Relaxed structures from a DFT study of N at the Σ13 (510)[001] symmetric tilt grain boundary in fcc Cu

They can include metastable forms and reference structures, such as a clean host or a free molecule. Learned potentials proposed many of the starting structures, and made any amorphous part.

A slab (204 Cu and 1 N atoms), relaxed in r2SCAN with the first 36 atoms held:
205
Lattice="10.727 0 0 0 9.1162 0 0 0 36.42" pbc="T T F"
Cu 0.897 6.409 17.013
Cu 4.473 6.409 17.013
Cu 8.048 6.409 17.013
Cu 2.685 8.138 17.146
Cu 6.261 8.138 17.146
Cu 9.836 8.138 17.146
Cu 0.897 0.931 17.391
Cu 4.473 0.931 17.391
Cu 8.048 0.931 17.391
Cu 2.685 2.721 17.74
Cu 6.261 2.721 17.74
Cu 9.836 2.721 17.74
Cu 2.685 0.624 18.911
Cu 6.261 0.624 18.911
Cu 9.836 0.624 18.911
Cu 0.897 4.307 18.859
Cu 4.473 4.307 18.859
Cu 8.048 4.307 18.859
Cu 2.685 6.146 18.915
Cu 6.261 6.146 18.915
Cu 9.836 6.146 18.915
Cu 0.897 7.982 18.912
Cu 4.473 7.982 18.912
Cu 8.048 7.982 18.912
Cu 2.685 2.747 20.052
Cu 6.261 2.747 20.052
Cu 9.836 2.747 20.052
Cu 0.897 0.942 20.418
Cu 4.473 0.942 20.418
Cu 8.048 0.942 20.418
Cu 2.685 8.139 20.676
Cu 6.261 8.139 20.676
Cu 9.836 8.139 20.676
Cu 0.897 6.412 20.809
Cu 4.473 6.412 20.809
Cu 8.048 6.412 20.809
Cu 0.903 8.667 6.489
Cu 4.478 8.667 6.488
Cu 8.054 8.667 6.488
Cu 2.691 1.254 6.798
Cu 6.266 1.253 6.798
Cu 9.842 1.253 6.799
Cu 0.903 2.987 7.114
Cu 4.479 2.987 7.113
Cu 8.054 2.987 7.113
Cu 2.691 4.727 7.431
Cu 6.267 4.727 7.431
Cu 9.842 4.727 7.431
Cu 0.903 6.476 7.717
Cu 4.479 6.476 7.716
Cu 8.054 6.476 7.716
Cu 2.691 8.204 8.066
Cu 6.266 8.204 8.066
Cu 9.842 8.203 8.066
Cu 0.903 0.899 8.488
Cu 4.479 0.899 8.487
Cu 8.054 0.899 8.487
Cu 2.691 2.661 8.824
Cu 6.267 2.661 8.824
Cu 9.842 2.661 8.824
Cu 0.904 4.413 9.14
Cu 4.479 4.413 9.14
Cu 8.055 4.413 9.14
Cu 9.843 6.15 9.476
Cu 2.692 6.15 9.476
Cu 6.267 6.15 9.476
Cu 0.904 7.896 9.842
Cu 4.479 7.896 9.842
Cu 8.055 7.896 9.842
Cu 2.692 0.538 10.216
Cu 6.267 0.538 10.216
Cu 9.842 0.538 10.216
Cu 0.903 2.304 10.577
Cu 4.479 2.303 10.576
Cu 8.054 2.303 10.576
Cu 2.692 4.048 10.916
Cu 6.267 4.047 10.915
Cu 9.843 4.048 10.916
Cu 0.903 5.785 11.242
Cu 4.479 5.785 11.242
Cu 8.054 5.785 11.242
Cu 2.691 7.535 11.584
Cu 6.266 7.535 11.585
Cu 9.842 7.535 11.584
Cu 0.902 0.185 11.957
Cu 4.478 0.185 11.958
Cu 8.053 0.185 11.958
Cu 2.689 1.947 12.335
Cu 6.265 1.947 12.335
Cu 9.841 1.947 12.335
Cu 0.901 3.702 12.686
Cu 4.477 3.702 12.685
Cu 8.052 3.702 12.685
Cu 2.689 5.444 13.008
Cu 6.264 5.443 13.008
Cu 9.84 5.443 13.008
Cu 0.9 7.179 13.335
Cu 4.476 7.179 13.335
Cu 8.052 7.178 13.334
Cu 2.688 8.922 13.688
Cu 6.263 8.922 13.689
Cu 9.839 8.922 13.688
Cu 0.899 1.591 14.067
Cu 4.476 1.591 14.067
Cu 8.051 1.591 14.067
Cu 2.688 3.384 14.448
Cu 6.263 3.384 14.449
Cu 9.838 3.384 14.447
Cu 0.899 5.127 14.801
Cu 4.475 5.127 14.8
Cu 8.05 5.127 14.8
Cu 2.687 6.802 15.113
Cu 6.262 6.802 15.112
Cu 9.837 6.802 15.113
Cu 0.898 8.531 15.428
Cu 4.474 8.531 15.428
Cu 8.05 8.531 15.428
Cu 2.686 1.22 15.746
Cu 6.262 1.22 15.746
Cu 9.837 1.219 15.746
Cu 0.898 3.086 16.152
Cu 4.473 3.086 16.152
Cu 8.049 3.086 16.152
Cu 2.684 4.819 16.665
Cu 6.26 4.819 16.668
Cu 9.836 4.819 16.665
Cu 2.684 4.827 21.165
Cu 6.26 4.825 21.165
Cu 9.836 4.827 21.165
Cu 0.898 3.096 21.654
Cu 4.472 3.094 21.657
Cu 8.051 3.094 21.657
Cu 2.684 1.238 22.053
Cu 6.261 1.238 22.054
Cu 9.837 1.238 22.053
Cu 0.898 8.54 22.388
Cu 4.474 8.541 22.381
Cu 8.049 8.541 22.38
Cu 2.68 6.809 22.717
Cu 6.261 6.806 22.71
Cu 9.842 6.808 22.718
Cu 0.898 5.129 23.024
Cu 4.471 5.13 23.02
Cu 8.052 5.13 23.02
Cu 2.683 3.392 23.365
Cu 6.262 3.393 23.359
Cu 9.841 3.392 23.365
Cu 0.898 1.603 23.737
Cu 4.473 1.601 23.738
Cu 8.051 1.601 23.737
Cu 2.688 8.94 24.111
Cu 6.263 8.935 24.11
Cu 9.837 8.94 24.111
Cu 0.9 7.181 24.494
Cu 4.473 7.185 24.474
Cu 8.053 7.186 24.474
Cu 2.687 5.443 24.825
Cu 6.264 5.445 24.814
Cu 9.841 5.443 24.825
Cu 0.9 3.706 25.145
Cu 4.475 3.708 25.13
Cu 8.053 3.707 25.131
Cu 2.687 1.965 25.478
Cu 6.264 1.963 25.466
Cu 9.842 1.964 25.479
Cu 0.9 0.202 25.838
Cu 4.472 0.199 25.842
Cu 8.055 0.2 25.843
Cu 2.69 7.547 26.223
Cu 6.265 7.548 26.216
Cu 9.84 7.548 26.222
Cu 0.901 5.784 26.601
Cu 4.478 5.796 26.573
Cu 8.052 5.796 26.573
Cu 2.694 4.054 26.92
Cu 6.265 4.055 26.907
Cu 9.835 4.053 26.921
Cu 4.482 2.325 27.243
Cu 8.047 2.324 27.244
Cu 0.901 2.311 27.264
Cu 2.693 0.575 27.585
Cu 6.263 0.567 27.564
Cu 9.835 0.574 27.586
Cu 0.901 7.927 27.917
Cu 4.469 7.919 27.947
Cu 8.059 7.92 27.948
Cu 6.265 6.102 28.332
Cu 2.703 6.08 28.355
Cu 9.824 6.081 28.354
Cu 0.9 4.343 28.714
Cu 4.495 4.375 28.689
Cu 8.035 4.375 28.69
Cu 6.264 2.64 28.959
Cu 9.819 2.65 28.965
Cu 2.71 2.652 28.964
Cu 4.5 0.904 29.279
Cu 8.027 0.905 29.279
Cu 0.904 0.975 29.361
Cu 6.264 8.28 29.612
Cu 2.741 8.287 29.694
Cu 9.788 8.293 29.695
Cu 0.899 6.478 29.929
Cu 4.509 6.553 29.927
Cu 8.02 6.555 29.928
N 0.9 8.358 30.144

A slab (203 Cu and 1 N atoms), relaxed in r2SCAN with the first 36 atoms held:
204
Lattice="10.727 0 0 0 9.1162 0 0 0 36.42" pbc="T T F"
Cu 0.897 6.409 17.013
Cu 4.473 6.409 17.013
Cu 8.048 6.409 17.013
Cu 2.685 8.138 17.146
Cu 6.261 8.138 17.146
Cu 9.836 8.138 17.146
Cu 0.897 0.931 17.391
Cu 4.473 0.931 17.391
Cu 8.048 0.931 17.391
Cu 2.685 2.721 17.74
Cu 6.261 2.721 17.74
Cu 9.836 2.721 17.74
Cu 2.685 0.624 18.911
Cu 6.261 0.624 18.911
Cu 9.836 0.624 18.911
Cu 0.897 4.307 18.859
Cu 4.473 4.307 18.859
Cu 8.048 4.307 18.859
Cu 2.685 6.146 18.915
Cu 6.261 6.146 18.915
Cu 9.836 6.146 18.915
Cu 0.897 7.982 18.912
Cu 4.473 7.982 18.912
Cu 8.048 7.982 18.912
Cu 2.685 2.747 20.052
Cu 6.261 2.747 20.052
Cu 9.836 2.747 20.052
Cu 0.897 0.942 20.418
Cu 4.473 0.942 20.418
Cu 8.048 0.942 20.418
Cu 2.685 8.139 20.676
Cu 6.261 8.139 20.676
Cu 9.836 8.139 20.676
Cu 0.897 6.412 20.809
Cu 4.473 6.412 20.809
Cu 8.048 6.412 20.809
Cu 0.903 8.666 6.488
Cu 4.48 8.666 6.489
Cu 8.055 8.666 6.487
Cu 2.691 1.252 6.799
Cu 6.267 1.252 6.798
Cu 9.843 1.252 6.798
Cu 0.904 2.986 7.113
Cu 4.479 2.986 7.114
Cu 8.055 2.986 7.114
Cu 2.691 4.727 7.431
Cu 6.267 4.727 7.431
Cu 9.843 4.727 7.431
Cu 0.903 6.476 7.716
Cu 4.479 6.476 7.717
Cu 8.055 6.476 7.716
Cu 2.691 8.203 8.066
Cu 6.267 8.203 8.066
Cu 9.842 8.203 8.066
Cu 0.903 0.898 8.487
Cu 4.479 0.898 8.487
Cu 8.055 0.898 8.487
Cu 2.692 2.66 8.824
Cu 6.267 2.66 8.824
Cu 9.843 2.66 8.824
Cu 0.904 4.413 9.14
Cu 4.48 4.413 9.14
Cu 8.056 4.413 9.14
Cu 2.692 6.149 9.476
Cu 6.268 6.15 9.476
Cu 9.843 6.15 9.476
Cu 0.903 7.896 9.842
Cu 4.48 7.895 9.842
Cu 8.056 7.895 9.841
Cu 2.692 0.538 10.217
Cu 6.269 0.538 10.216
Cu 9.843 0.538 10.216
Cu 0.903 2.303 10.576
Cu 4.48 2.303 10.576
Cu 8.055 2.303 10.576
Cu 2.692 4.047 10.915
Cu 6.269 4.047 10.915
Cu 9.843 4.047 10.915
Cu 0.903 5.785 11.242
Cu 4.48 5.785 11.242
Cu 8.055 5.784 11.242
Cu 2.691 7.534 11.583
Cu 6.267 7.534 11.584
Cu 9.842 7.534 11.585
Cu 0.902 0.184 11.958
Cu 4.478 0.184 11.957
Cu 8.054 0.184 11.958
Cu 2.69 1.947 12.335
Cu 6.266 1.947 12.335
Cu 9.841 1.947 12.335
Cu 0.901 3.702 12.685
Cu 4.477 3.702 12.685
Cu 8.053 3.701 12.687
Cu 2.689 5.443 13.007
Cu 6.265 5.443 13.009
Cu 9.84 5.443 13.009
Cu 0.901 7.178 13.335
Cu 4.477 7.178 13.334
Cu 8.052 7.177 13.335
Cu 2.688 8.922 13.688
Cu 6.263 8.922 13.688
Cu 9.839 8.922 13.689
Cu 0.9 1.591 14.067
Cu 4.476 1.591 14.065
Cu 8.052 1.59 14.067
Cu 2.688 3.384 14.448
Cu 6.263 3.384 14.448
Cu 9.839 3.384 14.449
Cu 0.9 5.126 14.801
Cu 4.474 5.126 14.801
Cu 8.05 5.127 14.802
Cu 2.688 6.802 15.113
Cu 6.261 6.802 15.113
Cu 9.839 6.802 15.113
Cu 0.899 8.531 15.428
Cu 4.474 8.531 15.428
Cu 8.05 8.53 15.428
Cu 2.686 1.22 15.746
Cu 6.261 1.22 15.746
Cu 9.838 1.219 15.747
Cu 0.899 3.085 16.152
Cu 4.473 3.085 16.152
Cu 8.049 3.085 16.151
Cu 2.685 4.819 16.667
Cu 6.26 4.818 16.667
Cu 9.836 4.819 16.667
Cu 2.684 4.825 21.164
Cu 6.262 4.825 21.162
Cu 9.835 4.826 21.161
Cu 0.9 3.093 21.659
Cu 4.471 3.093 21.655
Cu 8.049 3.094 21.657
Cu 2.686 1.235 22.053
Cu 6.26 1.238 22.052
Cu 9.837 1.237 22.053
Cu 0.901 8.539 22.389
Cu 4.471 8.538 22.388
Cu 8.049 8.542 22.382
Cu 2.684 6.806 22.712
Cu 6.259 6.806 22.712
Cu 9.84 6.807 22.714
Cu 0.9 5.129 23.018
Cu 4.472 5.13 23.015
Cu 8.049 5.13 23.021
Cu 2.687 3.391 23.368
Cu 6.258 3.394 23.362
Cu 9.842 3.394 23.361
Cu 0.902 1.604 23.739
Cu 4.472 1.606 23.738
Cu 8.049 1.604 23.736
Cu 2.69 8.938 24.117
Cu 6.258 8.936 24.107
Cu 9.841 8.938 24.108
Cu 0.909 7.182 24.491
Cu 4.469 7.177 24.488
Cu 8.05 7.183 24.473
Cu 2.691 5.438 24.829
Cu 6.254 5.441 24.818
Cu 9.848 5.439 24.82
Cu 0.906 3.712 25.149
Cu 4.472 3.716 25.146
Cu 8.051 3.712 25.133
Cu 2.689 1.972 25.484
Cu 6.26 1.969 25.466
Cu 9.843 1.973 25.464
Cu 0.903 0.204 25.84
Cu 4.477 0.2 25.839
Cu 8.048 0.198 25.829
Cu 2.701 7.541 26.244
Cu 6.253 7.544 26.213
Cu 9.841 7.544 26.211
Cu 0.903 5.796 26.596
Cu 4.483 5.8 26.609
Cu 8.05 5.791 26.558
Cu 6.271 4.065 26.935
Cu 9.84 4.063 26.937
Cu 2.685 4.064 26.953
Cu 4.49 2.307 27.238
Cu 8.052 2.323 27.224
Cu 0.891 2.311 27.254
Cu 2.697 0.571 27.576
Cu 6.271 0.558 27.562
Cu 9.825 0.567 27.555
Cu 0.898 7.924 27.927
Cu 8.048 7.902 27.916
Cu 4.486 7.89 27.995
Cu 9.829 6.107 28.346
Cu 6.256 6.124 28.361
Cu 2.736 6.197 28.464
Cu 4.559 4.346 28.723
Cu 8.041 4.395 28.692
Cu 0.838 4.386 28.773
Cu 6.308 2.624 28.954
Cu 9.798 2.636 28.958
Cu 2.689 2.52 29.072
N 2.711 4.398 29.111
Cu 0.831 0.894 29.291
Cu 4.531 0.888 29.272
Cu 8.053 0.904 29.273
Cu 6.305 8.289 29.592
Cu 9.796 8.3 29.607
Cu 2.66 8.402 29.607
Cu 8.072 6.571 29.932
Cu 0.831 6.684 29.96

A slab (203 Cu atoms), relaxed in r2SCAN with the first 36 atoms held:
203
Lattice="10.727 0 0 0 9.1162 0 0 0 36.42" pbc="T T F"
Cu 0.897 6.409 17.012
Cu 4.473 6.409 17.012
Cu 8.048 6.409 17.012
Cu 2.685 8.138 17.146
Cu 6.261 8.138 17.146
Cu 9.836 8.138 17.146
Cu 0.897 0.931 17.391
Cu 4.473 0.931 17.391
Cu 8.048 0.931 17.391
Cu 2.685 2.721 17.74
Cu 6.261 2.721 17.74
Cu 9.836 2.721 17.74
Cu 2.685 0.624 18.911
Cu 6.261 0.624 18.911
Cu 9.836 0.624 18.911
Cu 0.897 4.307 18.859
Cu 4.473 4.307 18.859
Cu 8.048 4.307 18.859
Cu 2.685 6.146 18.915
Cu 6.261 6.146 18.915
Cu 9.836 6.146 18.915
Cu 0.897 7.982 18.912
Cu 4.473 7.982 18.912
Cu 8.048 7.982 18.912
Cu 2.685 2.747 20.052
Cu 6.261 2.747 20.052
Cu 9.836 2.747 20.052
Cu 0.897 0.942 20.418
Cu 4.473 0.942 20.418
Cu 8.048 0.942 20.418
Cu 2.685 8.139 20.676
Cu 6.261 8.139 20.676
Cu 9.836 8.139 20.676
Cu 0.897 6.412 20.809
Cu 4.473 6.412 20.809
Cu 8.048 6.412 20.809
Cu 0.903 8.666 6.487
Cu 4.479 8.666 6.487
Cu 8.054 8.666 6.487
Cu 2.691 1.253 6.798
Cu 6.266 1.253 6.797
Cu 9.842 1.253 6.797
Cu 0.903 2.986 7.112
Cu 4.479 2.987 7.112
Cu 8.054 2.986 7.112
Cu 2.691 4.727 7.429
Cu 6.267 4.727 7.43
Cu 9.842 4.727 7.43
Cu 0.903 6.476 7.715
Cu 4.479 6.476 7.715
Cu 8.054 6.476 7.715
Cu 2.691 8.203 8.065
Cu 6.266 8.204 8.065
Cu 9.841 8.203 8.065
Cu 0.903 0.898 8.486
Cu 4.479 0.898 8.486
Cu 8.055 0.898 8.486
Cu 2.691 2.661 8.823
Cu 6.267 2.661 8.823
Cu 9.842 2.661 8.823
Cu 0.904 4.413 9.139
Cu 4.479 4.413 9.139
Cu 8.055 4.413 9.139
Cu 2.692 6.15 9.475
Cu 6.267 6.15 9.475
Cu 9.843 6.15 9.475
Cu 0.904 7.896 9.841
Cu 4.479 7.896 9.841
Cu 8.055 7.896 9.841
Cu 2.691 0.538 10.215
Cu 6.268 0.538 10.216
Cu 9.843 0.538 10.216
Cu 0.903 2.303 10.575
Cu 4.479 2.303 10.575
Cu 8.055 2.303 10.575
Cu 2.692 4.048 10.914
Cu 6.268 4.047 10.914
Cu 9.843 4.047 10.915
Cu 0.903 5.785 11.241
Cu 4.479 5.785 11.241
Cu 8.055 5.785 11.242
Cu 2.691 7.535 11.583
Cu 6.266 7.535 11.583
Cu 9.842 7.535 11.584
Cu 0.902 0.185 11.957
Cu 4.478 0.185 11.956
Cu 8.053 0.185 11.958
Cu 2.689 1.947 12.334
Cu 6.265 1.947 12.334
Cu 9.841 1.947 12.334
Cu 0.901 3.702 12.685
Cu 4.477 3.702 12.685
Cu 8.052 3.702 12.685
Cu 2.689 5.443 13.008
Cu 6.264 5.443 13.007
Cu 9.84 5.443 13.008
Cu 0.901 7.178 13.334
Cu 4.476 7.178 13.334
Cu 8.052 7.178 13.334
Cu 2.688 8.922 13.688
Cu 6.263 8.923 13.688
Cu 9.839 8.922 13.688
Cu 0.9 1.591 14.066
Cu 4.476 1.591 14.065
Cu 8.051 1.591 14.066
Cu 2.688 3.384 14.447
Cu 6.263 3.384 14.447
Cu 9.839 3.384 14.448
Cu 0.9 5.127 14.8
Cu 4.475 5.127 14.8
Cu 8.05 5.127 14.8
Cu 2.687 6.802 15.112
Cu 6.262 6.802 15.112
Cu 9.838 6.802 15.112
Cu 0.899 8.531 15.427
Cu 4.474 8.531 15.427
Cu 8.049 8.531 15.427
Cu 2.686 1.22 15.745
Cu 6.261 1.22 15.746
Cu 9.837 1.22 15.745
Cu 0.898 3.086 16.152
Cu 4.473 3.086 16.151
Cu 8.049 3.086 16.152
Cu 2.685 4.819 16.667
Cu 6.26 4.819 16.667
Cu 9.836 4.819 16.666
Cu 2.684 4.825 21.162
Cu 6.261 4.825 21.163
Cu 9.836 4.825 21.166
Cu 0.897 3.092 21.659
Cu 4.473 3.092 21.656
Cu 8.049 3.093 21.659
Cu 2.686 1.237 22.054
Cu 6.261 1.237 22.054
Cu 9.837 1.238 22.056
Cu 0.898 8.541 22.384
Cu 4.474 8.539 22.385
Cu 8.049 8.541 22.385
Cu 2.685 6.807 22.713
Cu 6.26 6.807 22.712
Cu 9.836 6.808 22.714
Cu 0.899 5.131 23.021
Cu 4.473 5.131 23.016
Cu 8.047 5.131 23.021
Cu 2.687 3.392 23.364
Cu 6.26 3.393 23.364
Cu 9.837 3.393 23.367
Cu 0.9 1.601 23.742
Cu 4.474 1.601 23.741
Cu 8.048 1.6 23.742
Cu 2.69 8.937 24.113
Cu 6.26 8.937 24.114
Cu 9.838 8.938 24.114
Cu 0.902 7.186 24.483
Cu 4.475 7.182 24.483
Cu 8.048 7.186 24.482
Cu 2.692 5.443 24.82
Cu 6.26 5.444 24.821
Cu 9.839 5.443 24.82
Cu 0.904 3.71 25.138
Cu 4.477 3.713 25.134
Cu 8.048 3.71 25.138
Cu 2.691 1.966 25.477
Cu 6.262 1.966 25.476
Cu 9.84 1.968 25.473
Cu 0.905 0.202 25.846
Cu 4.476 0.196 25.85
Cu 8.047 0.202 25.847
Cu 2.699 7.544 26.225
Cu 6.254 7.545 26.226
Cu 9.84 7.546 26.22
Cu 0.905 5.795 26.578
Cu 4.476 5.8 26.6
Cu 8.047 5.794 26.578
Cu 2.689 4.065 26.927
Cu 6.264 4.064 26.926
Cu 9.84 4.059 26.92
Cu 0.903 2.328 27.247
Cu 4.476 2.318 27.238
Cu 8.05 2.328 27.247
Cu 2.694 0.564 27.578
Cu 6.258 0.565 27.578
Cu 9.839 0.574 27.572
Cu 0.902 7.914 27.931
Cu 8.049 7.914 27.932
Cu 4.476 7.872 28
Cu 9.838 6.094 28.345
Cu 2.721 6.117 28.375
Cu 6.229 6.116 28.377
Cu 4.475 4.359 28.649
Cu 0.916 4.385 28.692
Cu 8.035 4.385 28.692
Cu 2.69 2.632 28.961
Cu 6.261 2.633 28.961
Cu 9.84 2.65 28.959
Cu 0.888 0.912 29.28
Cu 4.476 0.893 29.27
Cu 8.063 0.912 29.28
Cu 2.665 8.298 29.595
Cu 6.286 8.298 29.595
Cu 9.839 8.283 29.605
Cu 0.883 6.571 29.917
Cu 8.067 6.57 29.917

A slab (203 Cu and 1 N atoms), relaxed in r2SCAN with the first 36 atoms held:
204
Lattice="10.727 0 0 0 9.1162 0 0 0 36.42" pbc="T T F"
Cu 0.897 6.409 17.013
Cu 4.473 6.409 17.013
Cu 8.048 6.409 17.013
Cu 2.685 8.138 17.146
Cu 6.261 8.138 17.146
Cu 9.836 8.138 17.146
Cu 0.897 0.931 17.391
Cu 4.473 0.931 17.391
Cu 8.048 0.931 17.391
Cu 2.685 2.721 17.74
Cu 6.261 2.721 17.74
Cu 9.836 2.721 17.74
Cu 2.685 0.624 18.911
Cu 6.261 0.624 18.911
Cu 9.836 0.624 18.911
Cu 0.897 4.307 18.859
Cu 4.473 4.307 18.859
Cu 8.048 4.307 18.859
Cu 2.685 6.146 18.915
Cu 6.261 6.146 18.915
Cu 9.836 6.146 18.915
Cu 0.897 7.982 18.912
Cu 4.473 7.982 18.912
Cu 8.048 7.982 18.912
Cu 2.685 2.747 20.052
Cu 6.261 2.747 20.052
Cu 9.836 2.747 20.052
Cu 0.897 0.942 20.418
Cu 4.473 0.942 20.418
Cu 8.048 0.942 20.418
Cu 2.685 8.139 20.676
Cu 6.261 8.139 20.676
Cu 9.836 8.139 20.676
Cu 0.897 6.412 20.809
Cu 4.473 6.412 20.809
Cu 8.048 6.412 20.809
Cu 0.903 8.668 6.486
Cu 4.479 8.669 6.485
Cu 8.054 8.668 6.486
Cu 2.691 1.255 6.796
Cu 6.266 1.255 6.796
Cu 9.842 1.254 6.797
Cu 0.903 2.988 7.112
Cu 4.479 2.988 7.111
Cu 8.054 2.988 7.111
Cu 2.691 4.728 7.429
Cu 6.267 4.729 7.429
Cu 9.842 4.729 7.429
Cu 0.903 6.478 7.715
Cu 4.479 6.478 7.714
Cu 8.054 6.478 7.714
Cu 2.691 8.205 8.064
Cu 6.266 8.205 8.063
Cu 9.842 8.205 8.064
Cu 0.903 0.9 8.486
Cu 4.479 0.9 8.485
Cu 8.054 0.9 8.485
Cu 2.691 2.662 8.822
Cu 6.267 2.662 8.822
Cu 9.842 2.662 8.822
Cu 0.904 4.415 9.138
Cu 4.479 4.414 9.139
Cu 8.055 4.415 9.139
Cu 2.692 6.151 9.474
Cu 6.267 6.152 9.474
Cu 9.843 6.151 9.474
Cu 0.904 7.897 9.841
Cu 4.479 7.897 9.84
Cu 8.055 7.897 9.84
Cu 2.692 0.539 10.215
Cu 6.267 0.539 10.214
Cu 9.842 0.539 10.214
Cu 0.903 2.305 10.575
Cu 4.479 2.304 10.574
Cu 8.055 2.304 10.574
Cu 2.692 4.048 10.914
Cu 6.268 4.049 10.914
Cu 9.843 4.048 10.914
Cu 0.904 5.786 11.241
Cu 4.479 5.786 11.241
Cu 8.054 5.786 11.242
Cu 2.691 7.535 11.583
Cu 6.266 7.536 11.583
Cu 9.842 7.535 11.582
Cu 0.902 0.186 11.956
Cu 4.478 0.186 11.957
Cu 8.053 0.186 11.957
Cu 2.69 1.948 12.334
Cu 6.265 1.948 12.333
Cu 9.84 1.948 12.333
Cu 0.901 3.703 12.685
Cu 4.477 3.702 12.684
Cu 8.052 3.703 12.684
Cu 2.688 5.444 13.007
Cu 6.264 5.444 13.008
Cu 9.84 5.444 13.007
Cu 0.9 7.18 13.333
Cu 4.476 7.179 13.334
Cu 8.052 7.179 13.334
Cu 2.688 8.923 13.687
Cu 6.263 8.923 13.689
Cu 9.839 8.923 13.687
Cu 0.9 1.592 14.065
Cu 4.476 1.592 14.066
Cu 8.051 1.592 14.066
Cu 2.688 3.385 14.447
Cu 6.263 3.385 14.447
Cu 9.838 3.384 14.446
Cu 0.899 5.128 14.801
Cu 4.475 5.127 14.8
Cu 8.05 5.127 14.8
Cu 2.687 6.803 15.112
Cu 6.262 6.803 15.112
Cu 9.838 6.802 15.112
Cu 0.898 8.532 15.427
Cu 4.474 8.531 15.427
Cu 8.05 8.531 15.427
Cu 2.686 1.22 15.745
Cu 6.262 1.22 15.746
Cu 9.837 1.22 15.745
Cu 0.898 3.086 16.15
Cu 4.473 3.086 16.152
Cu 8.049 3.086 16.152
Cu 2.684 4.819 16.665
Cu 6.26 4.819 16.667
Cu 9.836 4.818 16.666
Cu 2.684 4.826 21.164
Cu 6.26 4.826 21.164
Cu 9.836 4.826 21.164
Cu 0.897 3.094 21.658
Cu 4.473 3.092 21.659
Cu 8.05 3.092 21.659
Cu 2.684 1.236 22.056
Cu 6.261 1.237 22.055
Cu 9.838 1.236 22.056
Cu 0.898 8.539 22.387
Cu 4.473 8.542 22.384
Cu 8.05 8.541 22.384
Cu 2.682 6.81 22.715
Cu 6.26 6.811 22.713
Cu 9.841 6.81 22.716
Cu 0.898 5.134 23.018
Cu 4.472 5.132 23.016
Cu 8.051 5.132 23.016
Cu 2.684 3.389 23.363
Cu 6.262 3.392 23.362
Cu 9.84 3.39 23.363
Cu 0.899 1.596 23.743
Cu 4.472 1.597 23.742
Cu 8.053 1.598 23.741
Cu 2.684 8.938 24.121
Cu 6.263 8.935 24.115
Cu 9.841 8.939 24.12
Cu 0.9 7.184 24.494
Cu 4.468 7.188 24.48
Cu 8.059 7.188 24.48
Cu 2.687 5.444 24.815
Cu 6.264 5.447 24.807
Cu 9.842 5.444 24.815
Cu 0.901 3.714 25.129
Cu 4.474 3.708 25.128
Cu 8.054 3.707 25.13
Cu 2.686 1.965 25.48
Cu 6.264 1.96 25.467
Cu 9.844 1.965 25.482
Cu 0.9 0.19 25.867
Cu 4.467 0.196 25.852
Cu 8.06 0.197 25.853
Cu 2.674 7.545 26.239
Cu 9.855 7.546 26.238
Cu 6.266 7.552 26.219
Cu 0.9 5.791 26.599
Cu 4.482 5.801 26.563
Cu 8.049 5.801 26.564
Cu 2.703 4.069 26.913
Cu 6.265 4.054 26.9
Cu 9.826 4.069 26.914
Cu 0.901 2.329 27.239
Cu 4.484 2.323 27.243
Cu 8.045 2.322 27.244
Cu 2.684 0.575 27.59
Cu 6.263 0.569 27.571
Cu 9.845 0.575 27.59
Cu 0.901 7.834 28.033
Cu 4.465 7.92 27.954
Cu 8.064 7.922 27.955
Cu 6.265 6.112 28.317
Cu 2.7 6.085 28.361
Cu 9.828 6.086 28.362
Cu 0.901 4.343 28.64
Cu 4.504 4.393 28.683
Cu 8.026 4.393 28.684
Cu 6.263 2.643 28.959
Cu 2.728 2.687 28.95
Cu 9.8 2.683 28.95
Cu 4.488 0.907 29.285
Cu 8.038 0.909 29.285
Cu 0.903 1.075 29.35
Cu 6.263 8.299 29.618
Cu 2.73 8.254 29.706
Cu 9.797 8.262 29.707
Cu 4.534 6.565 29.929
Cu 7.995 6.567 29.929
N 0.9 8.426 29.919
